Relaxed structures from a DFT study of Co at the coincidence interface of Cu(111) with two sheets of graphene

They can include metastable forms and reference structures, such as a clean host or a free molecule. Learned potentials proposed many of the starting structures, and made any amorphous part.

A periodic cell (CoCu107, net moment 1.8 μB), relaxed in r2SCAN+rVV10:
108
Lattice="10.6787 0 0 0 10.6787 0 0 0 10.6787" pbc="T T T"
Cu 3.561 0 0
Co 7.119 0 0
Cu 10.676 -0.001 0
Cu 1.779 1.779 0
Cu 5.337 1.781 0
Cu 8.9 1.781 0
Cu 0 3.56 0
Cu 3.558 3.56 0
Cu 7.119 3.558 0
Cu 1.779 5.339 0
Cu 5.34 5.339 0
Cu 8.898 5.339 0
Cu 0 7.118 0
Cu 3.558 7.118 0
Cu 7.118 7.12 0
Cu 1.779 8.899 0
Cu 5.337 8.897 0
Cu 8.9 8.897 0
Cu 1.779 0 1.78
Cu 5.337 0 1.781
Cu 8.899 0 1.781
Cu 0.001 1.78 1.78
Cu 3.558 1.78 1.781
Cu 7.118 1.781 1.781
Cu 1.779 3.56 1.78
Cu 5.338 3.561 1.781
Cu 8.899 3.561 1.78
Cu -0.001 5.339 1.78
Cu 3.558 5.339 1.78
Cu 7.118 5.339 1.779
Cu 1.779 7.119 1.78
Cu 5.338 7.117 1.781
Cu 8.899 7.117 1.781
Cu 0.001 8.898 1.781
Cu 3.558 8.898 1.78
Cu 7.119 8.897 1.782
Cu 0 0 3.56
Cu 3.558 0 3.561
Cu 7.118 0 3.558
Cu 1.779 1.78 3.56
Cu 5.338 1.78 3.561
Cu 8.899 1.78 3.561
Cu -0.001 3.559 3.56
Cu 3.559 3.559 3.559
Cu 7.118 3.56 3.561
Cu 1.779 5.339 3.56
Cu 5.339 5.339 3.56
Cu 8.898 5.339 3.56
Cu -0.001 7.119 3.56
Cu 3.559 7.119 3.56
Cu 7.118 7.118 3.561
Cu 1.779 8.899 3.56
Cu 5.338 8.898 3.561
Cu 8.899 8.898 3.561
Cu 1.779 0 5.339
Cu 5.339 0 5.34
Cu 8.898 0 5.339
Cu -0.001 1.78 5.339
Cu 3.559 1.78 5.34
Cu 7.118 1.779 5.339
Cu 1.779 3.559 5.339
Cu 5.339 3.559 5.339
Cu 8.898 3.56 5.34
Cu 0 5.339 5.339
Cu 3.559 5.339 5.34
Cu 7.118 5.339 5.339
Cu 1.779 7.119 5.339
Cu 5.339 7.119 5.339
Cu 8.898 7.119 5.34
Cu -0.001 8.899 5.339
Cu 3.559 8.899 5.34
Cu 7.119 8.899 5.34
Cu 0 0 7.118
Cu 3.558 -0.001 7.119
Cu 7.118 0 7.121
Cu 1.779 1.78 7.119
Cu 5.338 1.78 7.118
Cu 8.899 1.78 7.118
Cu -0.001 3.559 7.119
Cu 3.559 3.559 7.119
Cu 7.119 3.56 7.118
Cu 1.779 5.339 7.119
Cu 5.339 5.339 7.119
Cu 8.898 5.339 7.119
Cu -0.001 7.119 7.119
Cu 3.559 7.119 7.119
Cu 7.119 7.118 7.118
Cu 1.779 8.899 7.119
Cu 5.338 8.898 7.118
Cu 8.899 8.898 7.118
Cu 1.779 0 8.899
Cu 5.338 -0.001 8.898
Cu 8.9 0 8.898
Cu 0.001 1.78 8.898
Cu 3.558 1.78 8.898
Cu 7.118 1.781 8.897
Cu 1.779 3.56 8.899
Cu 5.338 3.561 8.898
Cu 8.899 3.561 8.898
Cu 0 5.339 8.899
Cu 3.559 5.339 8.899
Cu 7.119 5.339 8.9
Cu 1.779 7.119 8.899
Cu 5.338 7.118 8.898
Cu 8.899 7.118 8.898
Cu 0.001 8.898 8.898
Cu 3.558 8.898 8.899
Cu 7.119 8.897 8.897

A periodic cell (CoCu108, net moment 1.8 μB), relaxed in r2SCAN+rVV10:
109
Lattice="10.6787 0 0 0 10.6787 0 0 0 10.6787" pbc="T T T"
Cu 0.066 0.009 0.067
Cu 3.484 0.024 0.068
Cu 5.367 0.008 1.775
Cu 8.868 0.019 1.776
Co 1.874 1.081 1.838
Cu 7.109 1.808 1.776
Cu 10.46 1.919 1.766
Cu 3.881 1.959 1.76
Cu 1.786 3.558 1.782
Cu 8.832 3.634 1.776
Cu 5.431 3.673 1.776
Cu 3.559 5.359 1.778
Cu 7.126 5.363 1.778
Cu 10.676 5.356 1.778
Cu 5.405 7.071 1.778
Cu 8.822 7.062 1.778
Cu 1.773 7.159 1.776
Cu 3.788 8.778 1.779
Cu 10.407 8.767 1.782
Cu 7.119 8.903 1.778
Cu 1.744 9.669 1.761
Cu 0.067 0.018 3.486
Cu 3.488 0.027 3.488
Cu 7.118 0.016 3.564
Cu 5.377 1.796 3.603
Cu 8.872 1.795 3.584
Cu 3.584 3.599 3.585
Cu 7.122 3.579 3.587
Cu 10.645 3.607 3.582
Cu 1.778 5.358 3.559
Cu 5.354 5.356 3.585
Cu 8.88 5.356 3.583
Cu 3.585 7.104 3.586
Cu 7.114 7.132 3.586
Cu 10.65 7.105 3.586
Cu 5.364 8.916 3.591
Cu 8.861 8.915 3.597
Cu 1.782 8.776 3.798
Cu 1.749 1.952 3.856
Cu 5.328 0.015 5.329
Cu 8.905 0.014 5.327
Cu 1.774 0.011 5.365
Cu 3.594 1.797 5.371
Cu 7.121 1.784 5.355
Cu 10.623 1.796 5.386
Cu 5.356 3.575 5.357
Cu 8.879 3.576 5.354
Cu 1.775 3.664 5.426
Cu 3.583 5.354 5.355
Cu 7.117 5.357 5.355
Cu 10.65 5.358 5.354
Cu 1.778 7.069 5.408
Cu 5.351 7.138 5.352
Cu 8.88 7.138 5.354
Cu 3.592 8.917 5.368
Cu 7.114 8.926 5.354
Cu 10.643 8.914 5.366
Cu 3.562 0.018 7.118
Cu 7.116 0.014 7.117
Cu 10.668 0.011 7.118
Cu 1.775 1.808 7.112
Cu 5.352 1.784 7.119
Cu 8.876 1.783 7.121
Cu 3.585 3.578 7.12
Cu 7.119 3.571 7.118
Cu 10.646 3.583 7.121
Cu 1.778 5.362 7.123
Cu 5.354 5.357 7.116
Cu 8.879 5.357 7.118
Cu 3.585 7.132 7.115
Cu 7.116 7.143 7.117
Cu 10.649 7.132 7.116
Cu 1.778 8.904 7.118
Cu 5.352 8.926 7.115
Cu 8.88 8.925 7.116
Cu 1.774 3.641 8.827
Cu 1.778 7.065 8.823
Cu 1.774 0.018 8.869
Cu 5.326 0.015 8.904
Cu 8.907 0.012 8.907
Cu 3.583 1.796 8.872
Cu 7.123 1.784 8.876
Cu 10.638 1.794 8.862
Cu 5.354 3.576 8.878
Cu 8.883 3.575 8.883
Cu 3.582 5.354 8.879
Cu 7.118 5.357 8.878
Cu 10.652 5.357 8.881
Cu 5.352 7.138 8.88
Cu 8.88 7.137 8.88
Cu 3.595 8.916 8.861
Cu 7.114 8.925 8.88
Cu 10.641 8.912 8.865
Cu 1.755 1.927 10.443
Cu 1.786 8.77 10.417
Cu 5.387 1.797 10.62
Cu 8.867 1.794 10.644
Cu 3.581 3.603 10.645
Cu 7.123 3.583 10.646
Cu 5.354 5.357 10.648
Cu 3.586 7.103 10.648
Cu 7.114 7.132 10.648
Cu 10.65 7.106 10.649
Cu 5.363 8.915 10.643
Cu 8.863 8.912 10.638
Cu 7.118 0.012 10.667
Cu 10.65 3.61 10.652
Cu 1.779 5.357 10.676
Cu 8.881 5.357 10.652

A periodic cell (C52CoCu83, net moment 1.8 μB), relaxed in r2SCAN+rVV10 with the first 38 atoms held:
136
Lattice="7.5521 4.3602 0 -7.5521 4.3602 0 0 0 22.0995" pbc="T T T"
C -0.976 0.972 15.995
C 1.734 1.643 15.992
C 3.09 1.979 15.993
C -0.589 2.314 15.988
C 0.766 2.649 15.987
C -2.912 2.985 15.992
C -1.557 3.321 15.987
C 3.477 3.32 15.992
C -5.236 3.655 15.992
C 4.833 3.656 15.995
C -3.881 3.991 15.993
C 1.154 3.991 15.98
C 2.509 4.326 15.987
C -6.204 4.662 15.993
C -1.17 4.662 15.98
C 0.186 4.997 15.978
C 5.22 4.997 15.995
C -3.493 5.333 15.992
C -2.138 5.668 15.987
C 2.897 5.668 15.988
C 4.252 6.003 15.995
C 0.573 6.339 15.98
C 1.929 6.674 15.987
C -1.75 7.01 15.988
C -0.395 7.345 15.987
C -0.008 8.686 15.992
Cu -1.072 1.363 19.25
Cu 5.219 3.543 19.25
Cu 3.962 5.725 19.25
Cu 1.446 1.365 19.251
Cu -4.851 3.544 19.251
Cu -2.331 3.541 19.253
Cu 0.188 3.544 19.256
Cu 2.705 3.545 19.253
Cu -3.59 5.722 19.251
Cu -1.074 5.722 19.256
Cu 1.443 5.726 19.256
Cu 0.183 7.905 19.253
Cu -2.327 2.092 1.232
Cu 0.19 2.093 1.233
Cu 2.708 2.092 1.232
Cu -6.103 4.274 1.233
Cu -3.586 4.273 1.233
Cu -1.068 4.273 1.233
Cu 1.45 4.272 1.234
Cu 3.967 4.272 1.232
Cu 6.483 4.273 1.231
Cu -2.327 6.452 1.233
Cu 0.19 6.453 1.234
Cu 2.707 6.453 1.234
Cu -1.069 1.365 3.286
Cu 1.449 1.366 3.287
Cu -4.845 3.546 3.286
Cu -2.327 3.545 3.286
Cu 0.19 3.546 3.287
Cu 2.708 3.545 3.286
Cu 5.225 3.546 3.286
Cu -3.586 5.725 3.287
Cu -1.068 5.725 3.287
Cu 1.448 5.725 3.286
Cu 3.966 5.726 3.285
Cu 0.19 7.906 3.286
Cu 0.189 0.638 5.338
Cu -3.588 2.818 5.34
Cu -1.069 2.819 5.339
Cu 1.449 2.817 5.339
Cu 3.965 2.817 5.338
Cu -4.846 4.995 5.342
Cu -2.327 4.997 5.339
Cu 0.191 4.999 5.343
Cu 2.706 4.999 5.34
Cu 5.221 4.999 5.341
Cu -1.071 7.179 5.339
Cu 1.447 7.177 5.34
Cu -2.321 2.095 7.387
Cu 0.195 2.095 7.385
Cu 2.712 2.092 7.386
Cu -6.1 4.277 7.389
Cu -3.58 4.276 7.39
Cu -1.063 4.275 7.387
Cu 1.452 4.272 7.39
Cu 3.972 4.271 7.387
Cu 6.487 4.275 7.384
Cu -2.322 6.453 7.386
Cu 0.192 6.455 7.39
Co 2.711 6.455 7.406
Cu -1.061 1.367 9.418
Cu 1.454 1.372 9.422
Cu -2.324 3.547 9.419
Cu 0.19 3.546 9.424
Cu 2.714 3.544 9.418
Cu 5.234 3.545 9.417
Cu -4.841 3.552 9.431
Cu -3.58 5.73 9.423
Cu -1.066 5.725 9.424
Cu 1.448 5.724 9.43
Cu 3.974 5.723 9.425
Cu 0.194 7.91 9.418
C 0.396 1.33 12.69
C 1.751 1.666 12.684
C -1.927 2.001 12.697
C -0.572 2.337 12.693
C -4.251 2.673 12.686
C -2.895 3.008 12.69
C 2.139 3.008 12.684
C 3.494 3.344 12.69
C -5.22 3.679 12.681
C -0.185 3.678 12.685
C 1.17 4.014 12.682
C 6.205 4.014 12.697
C -2.509 4.349 12.686
C -1.153 4.685 12.685
C 3.881 4.685 12.694
C -4.833 5.02 12.682
C 5.237 5.02 12.701
C -3.477 5.356 12.684
C 1.558 5.356 12.68
C 2.913 5.691 12.687
C -0.766 6.026 12.684
C 0.589 6.362 12.681
C -3.09 6.697 12.689
C -1.735 7.033 12.692
C 0.976 7.703 12.683
C 0.008 8.709 12.691
Cu 0.186 0.638 21.284
Cu -3.592 2.816 21.285
Cu -1.074 2.816 21.286
Cu 1.445 2.817 21.286
Cu 3.962 2.816 21.285
Cu -4.849 4.996 21.285
Cu -2.333 4.996 21.286
Cu 0.186 4.997 21.288
Cu 2.703 4.997 21.286
Cu 5.22 4.997 21.283
Cu -1.074 7.177 21.286
Cu 1.444 7.178 21.287

A periodic cell (C52CoCu83, net moment 1.8 μB), relaxed in r2SCAN+rVV10 with the first 38 atoms held:
136
Lattice="7.5521 4.3602 0 -7.5521 4.3602 0 0 0 22.0995" pbc="T T T"
C -0.976 0.972 15.995
C 1.734 1.643 15.992
C 3.09 1.979 15.993
C -0.589 2.314 15.988
C 0.766 2.649 15.987
C -2.912 2.985 15.992
C -1.557 3.321 15.987
C 3.477 3.32 15.992
C -5.236 3.655 15.992
C 4.833 3.656 15.995
C -3.881 3.991 15.993
C 1.154 3.991 15.98
C 2.509 4.326 15.987
C -6.204 4.662 15.993
C -1.17 4.662 15.98
C 0.186 4.997 15.978
C 5.22 4.997 15.995
C -3.493 5.333 15.992
C -2.138 5.668 15.987
C 2.897 5.668 15.988
C 4.252 6.003 15.995
C 0.573 6.339 15.98
C 1.929 6.674 15.987
C -1.75 7.01 15.988
C -0.395 7.345 15.987
C -0.008 8.686 15.992
Cu -1.072 1.363 19.25
Cu 5.219 3.543 19.25
Cu 3.962 5.725 19.25
Cu 1.446 1.365 19.251
Cu -4.851 3.544 19.251
Cu -2.331 3.541 19.253
Cu 0.188 3.544 19.256
Cu 2.705 3.545 19.253
Cu -3.59 5.722 19.251
Cu -1.074 5.722 19.256
Cu 1.443 5.726 19.256
Cu 0.183 7.905 19.253
Cu -2.328 2.093 1.232
Cu 0.191 2.094 1.234
Cu 2.708 2.093 1.234
Cu -6.104 4.274 1.234
Cu -3.586 4.273 1.233
Cu -1.069 4.273 1.234
Cu 1.449 4.273 1.233
Cu 3.967 4.273 1.233
Cu 6.484 4.274 1.233
Cu -2.327 6.453 1.233
Cu 0.19 6.453 1.234
Cu 2.708 6.453 1.234
Cu -1.069 1.367 3.286
Cu 1.449 1.366 3.287
Cu -4.845 3.546 3.287
Cu -2.328 3.546 3.287
Cu 0.19 3.546 3.288
Cu 2.707 3.546 3.287
Cu 5.225 3.546 3.287
Cu -3.586 5.726 3.286
Cu -1.069 5.726 3.288
Cu 1.448 5.726 3.287
Cu 3.966 5.726 3.287
Cu 0.189 7.906 3.286
Cu 0.19 0.638 5.34
Cu -3.59 2.82 5.342
Cu -1.07 2.819 5.339
Cu 1.448 2.817 5.343
Cu 3.966 2.818 5.339
Cu -4.846 4.998 5.341
Cu -2.328 4.999 5.34
Cu 0.189 4.997 5.341
Cu 2.706 4.998 5.339
Cu 5.223 5 5.338
Cu -1.068 7.18 5.342
Cu 1.446 7.18 5.341
Cu -2.325 2.096 7.384
Cu 0.194 2.098 7.389
Cu 2.714 2.096 7.39
Co -6.099 4.276 7.407
Cu -3.58 4.275 7.39
Cu -1.064 4.275 7.388
Cu 1.453 4.274 7.388
Cu 3.971 4.274 7.384
Cu 6.486 4.276 7.387
Cu -2.322 6.455 7.386
Cu 0.193 6.453 7.39
Cu 2.711 6.453 7.389
Cu -1.067 1.371 9.415
Cu 1.454 1.375 9.431
Cu -4.838 3.546 9.431
Cu -2.322 3.546 9.422
Cu 5.228 3.546 9.419
Cu 0.194 3.552 9.423
Cu 2.713 3.55 9.422
Cu -3.579 5.728 9.421
Cu -1.067 5.727 9.425
Cu 1.453 5.726 9.42
Cu 3.971 5.725 9.418
Cu 0.19 7.908 9.428
C -0.013 0.008 12.689
C 0.375 1.35 12.687
C 1.73 1.686 12.682
C -1.948 2.021 12.697
C -0.593 2.357 12.691
C -4.272 2.692 12.687
C -2.916 3.028 12.691
C 2.118 3.028 12.685
C 3.473 3.364 12.692
C -5.24 3.698 12.68
C -0.206 3.698 12.685
C 1.15 4.034 12.684
C 6.184 4.034 12.697
C -2.529 4.369 12.686
C -1.174 4.705 12.685
C 3.861 4.705 12.697
C -4.853 5.04 12.681
C 5.216 5.04 12.701
C -3.498 5.376 12.683
C 1.537 5.376 12.683
C 2.893 5.711 12.69
C -0.787 6.046 12.685
C 0.568 6.381 12.683
C -3.111 6.717 12.69
C -1.756 7.052 12.693
C 0.956 7.723 12.682
Cu 0.186 0.637 21.285
Cu -3.592 2.817 21.285
Cu -1.073 2.817 21.286
Cu 1.445 2.817 21.286
Cu 3.962 2.816 21.285
Cu -4.85 4.997 21.285
Cu -2.333 4.996 21.286
Cu 0.185 4.997 21.288
Cu 2.704 4.997 21.286
Cu 5.22 4.997 21.283
Cu -1.074 7.178 21.286
Cu 1.443 7.178 21.287

A periodic cell (C52CoCu83, net moment 1.8 μB), relaxed in r2SCAN+rVV10 with the first 38 atoms held:
136
Lattice="7.5521 4.3602 0 -7.5521 4.3602 0 0 0 22.0995" pbc="T T T"
C -0.976 0.972 15.995
C 1.734 1.643 15.992
C 3.09 1.979 15.993
C -0.589 2.314 15.988
C 0.766 2.649 15.987
C -2.912 2.985 15.992
C -1.557 3.321 15.987
C 3.477 3.32 15.992
C -5.236 3.655 15.992
C 4.833 3.656 15.995
C -3.881 3.991 15.993
C 1.154 3.991 15.98
C 2.509 4.326 15.987
C -6.204 4.662 15.993
C -1.17 4.662 15.98
C 0.186 4.997 15.978
C 5.22 4.997 15.995
C -3.493 5.333 15.992
C -2.138 5.668 15.987
C 2.897 5.668 15.988
C 4.252 6.003 15.995
C 0.573 6.339 15.98
C 1.929 6.674 15.987
C -1.75 7.01 15.988
C -0.395 7.345 15.987
C -0.008 8.686 15.992
Cu -1.072 1.363 19.25
Cu 5.219 3.543 19.25
Cu 3.962 5.725 19.25
Cu 1.446 1.365 19.251
Cu -4.851 3.544 19.251
Cu -2.331 3.541 19.253
Cu 0.188 3.544 19.256
Cu 2.705 3.545 19.253
Cu -3.59 5.722 19.251
Cu -1.074 5.722 19.256
Cu 1.443 5.726 19.256
Cu 0.183 7.905 19.253
Cu -2.328 2.093 1.232
Cu 0.191 2.094 1.233
Cu 2.708 2.093 1.232
Cu -6.103 4.274 1.233
Cu -3.587 4.273 1.233
Cu -1.069 4.273 1.234
Cu 1.45 4.274 1.234
Cu 3.966 4.274 1.232
Cu 6.483 4.274 1.231
Cu -2.327 6.454 1.233
Cu 0.19 6.454 1.234
Cu 2.707 6.454 1.233
Cu -1.069 1.367 3.285
Cu 1.448 1.367 3.287
Cu -4.845 3.547 3.287
Cu -2.329 3.546 3.285
Cu 0.19 3.547 3.287
Cu 2.707 3.547 3.287
Cu 5.225 3.547 3.286
Cu -3.587 5.727 3.286
Cu -1.069 5.727 3.287
Cu 1.448 5.727 3.286
Cu 3.965 5.727 3.286
Cu 0.189 7.907 3.287
Cu 0.188 0.639 5.338
Cu -3.586 2.821 5.341
Cu -1.071 2.821 5.34
Cu 1.445 2.821 5.343
Cu 3.964 2.819 5.338
Cu -4.847 5.001 5.339
Cu -2.329 4.998 5.34
Cu 0.188 5 5.341
Cu 2.706 5.001 5.339
Cu 5.224 4.998 5.338
Cu -1.07 7.177 5.342
Cu 1.448 7.18 5.339
Cu -2.325 2.094 7.386
Cu 0.196 2.095 7.389
Cu 2.711 2.096 7.386
Cu -6.099 4.277 7.386
Cu -3.586 4.276 7.389
Co -1.064 4.277 7.407
Cu 1.456 4.277 7.391
Cu 3.97 4.276 7.383
Cu 6.488 4.276 7.383
Cu -2.325 6.458 7.389
Cu 0.196 6.459 7.391
Cu 2.711 6.458 7.386
Cu -1.066 1.371 9.414
Cu 1.456 1.37 9.423
Cu -4.846 3.547 9.423
Cu -2.331 3.546 9.428
Cu 0.198 3.549 9.432
Cu 2.716 3.546 9.422
Cu 5.231 3.553 9.417
Cu -3.582 5.729 9.42
Cu -1.063 5.735 9.432
Cu 1.453 5.73 9.421
Cu 3.965 5.726 9.418
Cu 0.195 7.917 9.421
C 0.398 1.329 12.689
C 1.753 1.665 12.684
C -1.926 2 12.695
C -0.57 2.336 12.689
C -4.249 2.672 12.689
C -2.894 3.007 12.689
C 2.141 3.007 12.685
C 3.496 3.343 12.691
C -5.218 3.678 12.684
C -0.183 3.677 12.68
C 1.172 4.013 12.681
C 6.207 4.013 12.697
C -2.507 4.348 12.681
C -1.151 4.684 12.679
C 3.883 4.684 12.697
C -4.831 5.019 12.683
C 5.239 5.019 12.701
C -3.475 5.355 12.681
C 1.56 5.355 12.681
C 2.915 5.691 12.691
C -0.764 6.025 12.679
C 0.591 6.361 12.681
C -3.088 6.696 12.688
C -1.733 7.032 12.689
C 0.979 7.702 12.685
C 0.01 8.708 12.692
Cu 0.186 0.638 21.284
Cu -3.591 2.817 21.284
Cu -1.074 2.817 21.286
Cu 1.445 2.817 21.286
Cu 3.962 2.817 21.285
Cu -4.849 4.997 21.285
Cu -2.333 4.996 21.287
Cu 0.185 4.997 21.289
Cu 2.703 4.997 21.285
Cu 5.22 4.997 21.283
Cu -1.074 7.177 21.286
Cu 1.443 7.178 21.286

A periodic cell (C52CoCu83, net moment 1.8 μB), relaxed in r2SCAN+rVV10 with the first 38 atoms held:
136
Lattice="7.5521 4.3602 0 -7.5521 4.3602 0 0 0 22.0995" pbc="T T T"
C -0.976 0.972 15.995
C 1.734 1.643 15.992
C 3.09 1.979 15.993
C -0.589 2.314 15.988
C 0.766 2.649 15.987
C -2.912 2.985 15.992
C -1.557 3.321 15.987
C 3.477 3.32 15.992
C -5.236 3.655 15.992
C 4.833 3.656 15.995
C -3.881 3.991 15.993
C 1.154 3.991 15.98
C 2.509 4.326 15.987
C -6.204 4.662 15.993
C -1.17 4.662 15.98
C 0.186 4.997 15.978
C 5.22 4.997 15.995
C -3.493 5.333 15.992
C -2.138 5.668 15.987
C 2.897 5.668 15.988
C 4.252 6.003 15.995
C 0.573 6.339 15.98
C 1.929 6.674 15.987
C -1.75 7.01 15.988
C -0.395 7.345 15.987
C -0.008 8.686 15.992
Cu -1.072 1.363 19.25
Cu 5.219 3.543 19.25
Cu 3.962 5.725 19.25
Cu 1.446 1.365 19.251
Cu -4.851 3.544 19.251
Cu -2.331 3.541 19.253
Cu 0.188 3.544 19.256
Cu 2.705 3.545 19.253
Cu -3.59 5.722 19.251
Cu -1.074 5.722 19.256
Cu 1.443 5.726 19.256
Cu 0.183 7.905 19.253
Cu -2.327 2.093 1.233
Cu 0.191 2.094 1.233
Cu 2.709 2.093 1.233
Cu -6.103 4.274 1.233
Cu -3.586 4.273 1.233
Cu -1.069 4.272 1.233
Cu 1.45 4.273 1.234
Cu 3.967 4.273 1.233
Cu 6.484 4.274 1.233
Cu -2.327 6.453 1.234
Cu 0.19 6.453 1.234
Cu 2.707 6.453 1.232
Cu -1.069 1.367 3.286
Cu 1.449 1.366 3.286
Cu -4.846 3.546 3.287
Cu -2.327 3.546 3.287
Cu 0.19 3.546 3.288
Cu 2.708 3.546 3.287
Cu 5.224 3.546 3.285
Cu -3.586 5.726 3.287
Cu -1.069 5.726 3.287
Cu 1.448 5.726 3.288
Cu 3.966 5.726 3.286
Cu 0.19 7.907 3.286
Cu 0.189 0.639 5.34
Cu -3.588 2.819 5.339
Cu -1.07 2.817 5.342
Cu 1.449 2.819 5.34
Cu 3.968 2.82 5.341
Cu -4.845 5 5.339
Cu -2.328 4.997 5.34
Cu 0.189 4.998 5.34
Cu 2.705 5 5.339
Cu 5.224 4.998 5.339
Cu -1.07 7.18 5.34
Cu 1.445 7.18 5.343
Cu -2.325 2.097 7.387
Cu 0.197 2.098 7.389
Cu 2.714 2.096 7.387
Cu -6.097 4.277 7.39
Cu -3.582 4.275 7.386
Cu -1.064 4.274 7.387
Cu 1.454 4.275 7.387
Cu 3.968 4.275 7.386
Co 6.489 4.276 7.404
Cu -2.324 6.452 7.389
Cu 0.195 6.453 7.39
Cu 2.71 6.456 7.386
Cu -1.065 1.375 9.424
Cu 1.455 1.371 9.421
Cu -4.839 3.547 9.424
Cu 2.71 3.545 9.422
Cu 5.227 3.545 9.424
Cu -2.325 3.551 9.421
Cu 0.194 3.553 9.424
Cu -3.584 5.726 9.424
Cu -1.063 5.727 9.42
Cu 1.455 5.727 9.424
Cu 3.968 5.728 9.415
Cu 0.2 7.91 9.428
C 0.001 0.024 12.69
C 0.389 1.366 12.688
C 1.744 1.702 12.684
C -1.935 2.037 12.696
C -0.579 2.372 12.691
C -4.259 2.708 12.689
C -2.903 3.044 12.691
C 2.131 3.044 12.686
C 3.486 3.379 12.692
C -5.227 3.714 12.684
C -0.192 3.714 12.684
C 1.163 4.05 12.684
C 6.197 4.049 12.695
C -2.516 4.385 12.686
C -1.161 4.72 12.684
C 3.874 4.721 12.696
C -4.84 5.056 12.684
C 5.23 5.056 12.699
C -3.484 5.391 12.684
C 1.55 5.391 12.684
C 2.906 5.727 12.691
C -0.774 6.062 12.683
C 0.582 6.397 12.683
C -3.098 6.733 12.689
C -1.742 7.068 12.69
C 0.969 7.739 12.684
Cu 0.185 0.637 21.285
Cu -3.591 2.817 21.284
Cu -1.073 2.816 21.286
Cu 1.445 2.817 21.286
Cu 3.962 2.816 21.285
Cu -4.85 4.997 21.285
Cu -2.333 4.996 21.286
Cu 0.186 4.997 21.288
Cu 2.704 4.997 21.286
Cu 5.22 4.997 21.284
Cu -1.074 7.178 21.286
Cu 1.443 7.178 21.286

A periodic cell (C52CoCu83, net moment 1.8 μB), relaxed in r2SCAN+rVV10 with the first 38 atoms held:
136
Lattice="7.5521 4.3602 0 -7.5521 4.3602 0 0 0 22.0995" pbc="T T T"
C -0.976 0.972 15.995
C 1.734 1.643 15.992
C 3.09 1.979 15.993
C -0.589 2.314 15.988
C 0.766 2.649 15.987
C -2.912 2.985 15.992
C -1.557 3.321 15.987
C 3.477 3.32 15.992
C -5.236 3.655 15.992
C 4.833 3.656 15.995
C -3.881 3.991 15.993
C 1.154 3.991 15.98
C 2.509 4.326 15.987
C -6.204 4.662 15.993
C -1.17 4.662 15.98
C 0.186 4.997 15.978
C 5.22 4.997 15.995
C -3.493 5.333 15.992
C -2.138 5.668 15.987
C 2.897 5.668 15.988
C 4.252 6.003 15.995
C 0.573 6.339 15.98
C 1.929 6.674 15.987
C -1.75 7.01 15.988
C -0.395 7.345 15.987
C -0.008 8.686 15.992
Cu -1.072 1.363 19.25
Cu 5.219 3.543 19.25
Cu 3.962 5.725 19.25
Cu 1.446 1.365 19.251
Cu -4.851 3.544 19.251
Cu -2.331 3.541 19.253
Cu 0.188 3.544 19.256
Cu 2.705 3.545 19.253
Cu -3.59 5.722 19.251
Cu -1.074 5.722 19.256
Cu 1.443 5.726 19.256
Cu 0.183 7.905 19.253
Cu -2.328 2.092 1.231
Cu 0.19 2.092 1.234
Cu 2.707 2.093 1.234
Cu -6.104 4.273 1.234
Cu -3.587 4.272 1.233
Cu -1.069 4.272 1.234
Cu 1.45 4.273 1.234
Cu 3.966 4.272 1.232
Cu 6.483 4.273 1.232
Cu -2.327 6.452 1.234
Cu 0.19 6.453 1.235
Cu 2.706 6.453 1.233
Cu -1.07 1.365 3.285
Cu 1.447 1.366 3.288
Cu -4.847 3.545 3.287
Cu -2.329 3.544 3.286
Cu 0.191 3.546 3.285
Cu 2.707 3.545 3.287
Cu 5.223 3.544 3.286
Cu -3.587 5.724 3.286
Cu -1.07 5.724 3.289
Cu 1.447 5.726 3.288
Cu 3.964 5.725 3.284
Cu 0.188 7.906 3.286
Cu 0.185 0.638 5.341
Cu -3.589 2.816 5.337
Cu -1.065 2.821 5.335
Cu 1.449 2.819 5.343
Cu 3.964 2.813 5.34
Cu -4.849 4.996 5.342
Cu -2.33 4.994 5.342
Cu 0.19 4.998 5.344
Cu 2.704 4.997 5.34
Cu 5.221 4.998 5.336
Cu -1.073 7.176 5.341
Cu 1.443 7.179 5.342
Cu -2.316 2.099 7.373
Cu 0.194 2.095 7.388
Cu 2.709 2.09 7.39
Cu -6.108 4.275 7.391
Cu -3.59 4.269 7.389
Cu -1.065 4.274 7.39
Cu 1.453 4.275 7.397
Cu 3.969 4.268 7.382
Cu 6.48 4.272 7.385
Cu -2.328 6.445 7.39
Cu 0.189 6.454 7.391
Cu 2.706 6.456 7.385
Cu -1.074 1.361 9.417
Cu 1.444 1.372 9.424
Cu -2.338 3.542 9.421
Cu 0.187 3.544 9.429
Cu 2.714 3.54 9.429
Cu 5.234 3.528 9.425
Cu -4.859 3.559 9.431
Cu -3.587 5.721 9.426
Cu -1.067 5.717 9.425
Cu 1.445 5.731 9.431
Co 3.96 5.72 9.385
Cu 0.187 7.908 9.423
C 0.368 1.323 12.694
C 1.723 1.659 12.686
C -1.955 1.994 12.705
C -0.6 2.33 12.698
C -4.279 2.666 12.691
C -2.923 3.001 12.697
C 2.111 3.001 12.685
C 3.466 3.336 12.689
C -5.248 3.672 12.685
C -0.213 3.671 12.687
C 1.142 4.007 12.684
C 6.177 4.007 12.7
C -2.537 4.342 12.689
C -1.181 4.678 12.686
C 3.854 4.678 12.695
C -4.861 5.013 12.685
C 5.209 5.013 12.705
C -3.505 5.349 12.685
C 1.53 5.349 12.681
C 2.885 5.684 12.689
C -0.794 6.019 12.684
C 0.561 6.355 12.684
C -3.118 6.69 12.689
C -1.763 7.026 12.692
C 0.949 7.696 12.686
C -0.02 8.702 12.695
Cu 0.185 0.637 21.285
Cu -3.592 2.816 21.284
Cu -1.074 2.816 21.285
Cu 1.445 2.816 21.287
Cu 3.962 2.816 21.285
Cu -4.85 4.997 21.285
Cu -2.333 4.996 21.286
Cu 0.185 4.997 21.289
Cu 2.703 4.997 21.286
Cu 5.22 4.996 21.283
Cu -1.074 7.177 21.286
Cu 1.443 7.178 21.287
